Relaxed structures: Fm-3m Ag(111) on R-3m Bi2Te3(0001)

7 cells of Ag(111) on 3 of Bi2Te3(0001), with [12-3] along [10-10]; the film is strained by −0.4% and −0.4% in the plane and +0.4% along its normal. The learned potential PET-MAD placed the film on the substrate, for up to three pairs of terminations. DFT then relaxed up to 6 Å on each side of the interface, with the rest of the substrate held and the rest of the film rigid, and the same atoms of each slab alone.

The interface (Ag35Bi18Te27), relaxed in r2SCAN+rVV10:
80
Lattice="0 7.6092 0 -6.5898 -3.8046 0 0 0 53.76" pbc="T T F"
Te -6.583 -3.8 6.554
Te -4.386 0.005 6.554
Te -2.189 3.81 6.554
Bi -4.386 -2.531 8.261
Bi -6.583 1.273 8.261
Bi -2.19 1.273 8.261
Te -6.586 -1.264 10.325
Te -2.193 -1.264 10.325
Te -4.39 2.54 10.325
Bi -4.393 0 12.361
Bi 0 0 12.361
Bi -2.197 3.805 12.361
Te -4.393 -2.536 14.08
Te -2.197 1.268 14.08
Te 0 5.073 14.08
Te -2.197 -1.268 17.093
Te -4.393 2.536 17.093
Te 0 2.536 17.093
Bi -4.393 0 18.812
Bi 0 0 18.812
Bi -2.197 3.805 18.812
Te -4.393 -2.536 20.85
Te -2.197 1.268 20.85
Te 0 5.073 20.85
Bi -2.197 -1.268 22.889
Bi -4.393 2.536 22.889
Bi 0 2.536 22.889
Te -4.393 0 24.607
Te 0 0 24.607
Te -2.197 3.805 24.607
Te -4.393 -2.536 27.62
Te -2.197 1.268 27.62
Te 0 5.073 27.62
Bi -2.197 -1.268 29.339
Bi -4.393 2.536 29.339
Bi 0 2.536 29.339
Te -4.386 0.018 31.399
Te -6.573 3.788 31.398
Te -2.216 3.8 31.402
Bi -4.387 -2.516 33.41
Bi -2.163 1.26 33.402
Bi -0.011 5.056 33.404
Te -4.389 2.534 35.089
Te -6.581 -1.262 35.265
Te -2.188 -1.263 35.256
Ag -5.254 -2.289 37.788
Ag -3.389 -0.105 37.787
Ag -6.196 0.444 37.785
Ag -1.51 2.063 37.794
Ag -2.435 4.768 37.799
Ag -0.546 6.964 37.788
Ag -4.319 2.61 37.852
Ag -4.941 -0.646 40.138
Ag -0.237 0.978 40.143
Ag -3.053 1.522 40.146
Ag -5.896 2.064 40.145
Ag -1.181 3.7 40.143
Ag -4.005 4.254 40.146
Ag -2.12 -1.19 40.154
Ag -3.7 -1.736 42.494
Ag -6.524 -1.192 42.494
Ag -1.817 0.438 42.494
Ag -4.641 0.982 42.494
Ag -2.759 3.156 42.494
Ag -5.583 3.699 42.494
Ag -0.876 5.33 42.494
Ag -5.268 -2.283 44.852
Ag -3.385 -0.109 44.852
Ag -6.209 0.434 44.852
Ag -1.502 2.065 44.852
Ag -4.326 2.608 44.852
Ag -2.444 4.782 44.852
Ag -0.561 6.957 44.852
Ag -2.13 -1.193 47.221
Ag -4.954 -0.65 47.221
Ag -0.247 0.981 47.221
Ag -3.071 1.524 47.221
Ag -5.895 2.068 47.221
Ag -1.188 3.699 47.221
Ag -4.013 4.242 47.221

The strained slab of Fm-3m Ag(111) alone (Ag35), relaxed in r2SCAN+rVV10:
35
Lattice="0 7.6092 0 -6.5898 -3.8046 0 0 0 23.04" pbc="T T F"
Ag -5.257 -2.272 6.793
Ag -3.373 -0.099 6.796
Ag -6.199 0.445 6.794
Ag -1.492 2.075 6.794
Ag -4.315 2.619 6.794
Ag -2.432 4.797 6.797
Ag -0.549 6.968 6.792
Ag -2.117 -1.194 9.165
Ag -4.94 -0.648 9.165
Ag -0.234 0.982 9.165
Ag -3.057 1.526 9.166
Ag -5.882 2.068 9.165
Ag -1.175 3.698 9.166
Ag -4.001 4.244 9.166
Ag -3.688 -1.737 11.521
Ag -6.512 -1.194 11.521
Ag -1.805 0.437 11.521
Ag -4.629 0.981 11.521
Ag -2.747 3.155 11.521
Ag -5.571 3.698 11.521
Ag -0.864 5.329 11.521
Ag -5.256 -2.284 13.879
Ag -3.373 -0.11 13.879
Ag -6.197 0.433 13.879
Ag -1.49 2.064 13.879
Ag -4.314 2.607 13.879
Ag -2.432 4.781 13.879
Ag -0.549 6.955 13.879
Ag -2.118 -1.194 16.248
Ag -4.942 -0.651 16.248
Ag -0.235 0.98 16.248
Ag -3.059 1.523 16.248
Ag -5.883 2.067 16.248
Ag -1.176 3.697 16.248
Ag -4 4.241 16.248
